Relaxed structures: KAg2PSe4

In KAg2PSe4, one P atom in 4 was replaced by Ge or Sb. All runs used one cell of 32 atoms, in which the atoms and the lattice relaxed.

KAg2PSe4 (I-42m), relaxed in r2SCAN+D3(BJ) (our DFT code):
{"group": "I-42m", "cell": {"a": 6.957, "c": 8.362}, "sites": [["Ag", "4d", 0, 0.5, 0.25], ["K", "2a", 0, 0, 0], ["P", "2b", 0, 0, 0.5], ["Se", "8i", 0.1874, 0.1874, 0.6467]]}

KAg2PSe4 (I-42m), relaxed in MS1 (VASP):
{"group": "I-42m", "cell": {"a": 6.926, "c": 8.9}, "sites": [["Ag", "4d", 0, 0.5, 0.25], ["K", "2a", 0, 0, 0], ["P", "2b", 0, 0, 0.5], ["Se", "8i", 0.1864, 0.1864, 0.6434]]}

KAg2PSe4 (I-42m), relaxed in LDA (CP2K):
{"group": "I-42m", "cell": {"a": 6.807, "c": 8.428}, "sites": [["Ag", "4d", 0, 0.5, 0.25], ["K", "2a", 0, 0, 0], ["P", "2b", 0, 0, 0.5], ["Se", "8i", 0.191, 0.191, 0.6476]]}

Ge substituting for P in KAg2PSe4 (I-42m), 1 in 4, relaxed in r2SCAN (our DFT code):
{"group": "I-4m2", "cell": {"a": 9.942, "c": 16.793}, "sites": [["Ag", "16j", 0.2494, 0.25, 0.3763], ["Ge", "2b", 0, 0, 0.5], ["K", "4e", 0, 0, 0.2535], ["K", "4f", 0, 0.5, 0.0016], ["P", "2a", 0, 0, 0], ["P", "2c", 0, 0.5, 0.25], ["P", "2d", 0, 0.5, 0.75], ["Se", "8i", 0, 0.185, 0.9254], ["Se", "8i", 0, 0.1959, 0.422], ["Se", "8i", 0, 0.3128, 0.1777], ["Se", "8i", 0, 0.3153, 0.6753]]}

Ge substituting for P in KAg2PSe4 (I-42m), 1 in 4, relaxed in PBEsol (our DFT code):
{"group": "I-4m2", "cell": {"a": 9.795, "c": 16.695}, "sites": [["Ag", "16j", 0.2499, 0.25, 0.8747], ["Ge", "2b", 0, 0, 0.5], ["K", "4e", 0, 0, 0.2535], ["K", "4f", 0, 0.5, 0.0016], ["P", "2a", 0, 0, 0], ["P", "2c", 0, 0.5, 0.25], ["P", "2d", 0, 0.5, 0.75], ["Se", "8i", 0, 0.188, 0.9244], ["Se", "8i", 0, 0.1986, 0.4208], ["Se", "8i", 0, 0.3097, 0.1769], ["Se", "8i", 0, 0.3123, 0.6744]]}

Ge substituting for P in KAg2PSe4 (I-42m), 1 in 4, relaxed in r2SCAN+D3(BJ) (our DFT code):
{"group": "I-4m2", "cell": {"a": 9.917, "c": 16.365}, "sites": [["Ag", "16j", 0.2497, 0.2499, 0.3762], ["Ge", "2b", 0, 0, 0.5], ["K", "4e", 0, 0, 0.2532], ["K", "4f", 0, 0.5, 0.0015], ["P", "2a", 0, 0, 0], ["P", "2c", 0, 0.5, 0.25], ["P", "2d", 0, 0.5, 0.75], ["Se", "8i", 0, 0.186, 0.9245], ["Se", "8i", 0, 0.197, 0.4214], ["Se", "8i", 0, 0.3119, 0.1768], ["Se", "8i", 0, 0.3142, 0.6745]]}

Ge substituting for P in KAg2PSe4 (I-42m), 1 in 4, relaxed in MS1 (VASP):
{"group": "I-4m2", "cell": {"a": 9.892, "c": 17.346}, "sites": [["Ag", "16j", 0.249, 0.25, 0.3756], ["Ge", "2b", 0, 0, 0.5], ["K", "4e", 0, 0, 0.2541], ["K", "4f", 0, 0.5, 0.0018], ["P", "2a", 0, 0, 0], ["P", "2c", 0, 0.5, 0.25], ["P", "2d", 0, 0.5, 0.75], ["Se", "8i", 0, 0.1846, 0.9259], ["Se", "8i", 0, 0.195, 0.4219], ["Se", "8i", 0, 0.3132, 0.1782], ["Se", "8i", 0, 0.3158, 0.6759]]}

Ge substituting for P in KAg2PSe4 (I-42m), 1 in 4, relaxed in LDA (CP2K):
{"group": "I-4m2", "cell": {"a": 9.735, "c": 16.335}, "sites": [["Ag", "16j", 0.2499, 0.2501, 0.8745], ["Ge", "2b", 0, 0, 0.5], ["K", "4e", 0, 0, 0.2534], ["K", "4f", 0, 0.5, 0.0015], ["P", "2a", 0, 0, 0], ["P", "2c", 0, 0.5, 0.25], ["P", "2d", 0, 0.5, 0.75], ["Se", "8i", 0, 0.1893, 0.9235], ["Se", "8i", 0, 0.1989, 0.421], ["Se", "8i", 0, 0.3085, 0.1759], ["Se", "8i", 0, 0.3111, 0.6733]]}

Sb substituting for P in KAg2PSe4 (I-42m), 1 in 4, relaxed in r2SCAN (our DFT code):
{"group": "I-4m2", "cell": {"a": 9.921, "c": 17.428}, "sites": [["Ag", "16j", 0.2441, 0.2478, 0.8699], ["K", "4e", 0, 0, 0.2493], ["K", "4f", 0, 0.5, 0.5006], ["P", "2a", 0, 0, 0], ["P", "2c", 0, 0.5, 0.25], ["P", "2d", 0, 0.5, 0.75], ["Sb", "2b", 0, 0, 0.5], ["Se", "8i", 0, 0.1859, 0.9284], ["Se", "8i", 0, 0.2036, 0.4165], ["Se", "8i", 0, 0.313, 0.1797], ["Se", "8i", 0, 0.3146, 0.6784]]}

Sb substituting for P in KAg2PSe4 (I-42m), 1 in 4, relaxed in PBEsol (our DFT code):
{"group": "I-4m2", "cell": {"a": 9.737, "c": 17.514}, "sites": [["Ag", "16j", 0.2436, 0.2479, 0.8699], ["K", "4e", 0, 0, 0.2499], ["K", "4f", 0, 0.5, 0.501], ["P", "2a", 0, 0, 0], ["P", "2c", 0, 0.5, 0.25], ["P", "2d", 0, 0.5, 0.75], ["Sb", "2b", 0, 0, 0.5], ["Se", "8i", 0, 0.1892, 0.928], ["Se", "8i", 0, 0.2069, 0.4153], ["Se", "8i", 0, 0.3095, 0.1795], ["Se", "8i", 0, 0.3112, 0.6782]]}

Sb substituting for P in KAg2PSe4 (I-42m), 1 in 4, relaxed in r2SCAN+D3(BJ) (our DFT code):
{"group": "I-4m2", "cell": {"a": 9.912, "c": 16.912}, "sites": [["Ag", "16j", 0.244, 0.248, 0.8694], ["K", "4e", 0, 0, 0.2489], ["K", "4f", 0, 0.5, 0.5004], ["P", "2a", 0, 0, 0], ["P", "2c", 0, 0.5, 0.25], ["P", "2d", 0, 0.5, 0.75], ["Sb", "2b", 0, 0, 0.5], ["Se", "8i", 0, 0.1867, 0.9275], ["Se", "8i", 0, 0.2044, 0.4154], ["Se", "8i", 0, 0.3125, 0.1784], ["Se", "8i", 0, 0.3138, 0.6773]]}

Sb substituting for P in KAg2PSe4 (I-42m), 1 in 4, relaxed in MS1 (VASP):
{"group": "I-4m2", "cell": {"a": 9.843, "c": 18.139}, "sites": [["Ag", "16j", 0.2445, 0.2472, 0.8709], ["K", "4e", 0, 0, 0.2508], ["K", "4f", 0, 0.5, 0.5013], ["P", "2a", 0, 0, 0], ["P", "2c", 0, 0.5, 0.25], ["P", "2d", 0, 0.5, 0.75], ["Sb", "2b", 0, 0, 0.5], ["Se", "8i", 0, 0.1857, 0.9292], ["Se", "8i", 0, 0.2039, 0.4172], ["Se", "8i", 0, 0.3126, 0.181], ["Se", "8i", 0, 0.3148, 0.6792]]}

Sb substituting for P in KAg2PSe4 (I-42m), 1 in 4, relaxed in HSE06 (our DFT code):
{"group": "I-4m2", "cell": {"a": 9.892, "c": 17.948}, "sites": [["Ag", "16j", 0.2441, 0.2474, 0.8706], ["K", "4e", 0, 0, 0.2504], ["K", "4f", 0, 0.5, 0.5007], ["P", "2a", 0, 0, 0], ["P", "2c", 0, 0.5, 0.25], ["P", "2d", 0, 0.5, 0.75], ["Sb", "2b", 0, 0, 0.5], ["Se", "8i", 0, 0.1849, 0.9301], ["Se", "8i", 0, 0.2027, 0.4186], ["Se", "8i", 0, 0.3138, 0.1814], ["Se", "8i", 0, 0.3156, 0.68]]}

Sb substituting for P in KAg2PSe4 (I-42m), 1 in 4, relaxed in LDA (CP2K):
{"group": "I-4m2", "cell": {"a": 9.7, "c": 17.056}, "sites": [["Ag", "16j", 0.2437, 0.2482, 0.8693], ["K", "4e", 0, 0, 0.2495], ["K", "4f", 0, 0.5, 0.5007], ["P", "2a", 0, 0, 0], ["P", "2c", 0, 0.5, 0.25], ["P", "2d", 0, 0.5, 0.75], ["Sb", "2b", 0, 0, 0.5], ["Se", "8i", 0, 0.1903, 0.9267], ["Se", "8i", 0, 0.2079, 0.4138], ["Se", "8i", 0, 0.3086, 0.1781], ["Se", "8i", 0, 0.3102, 0.6769]]}
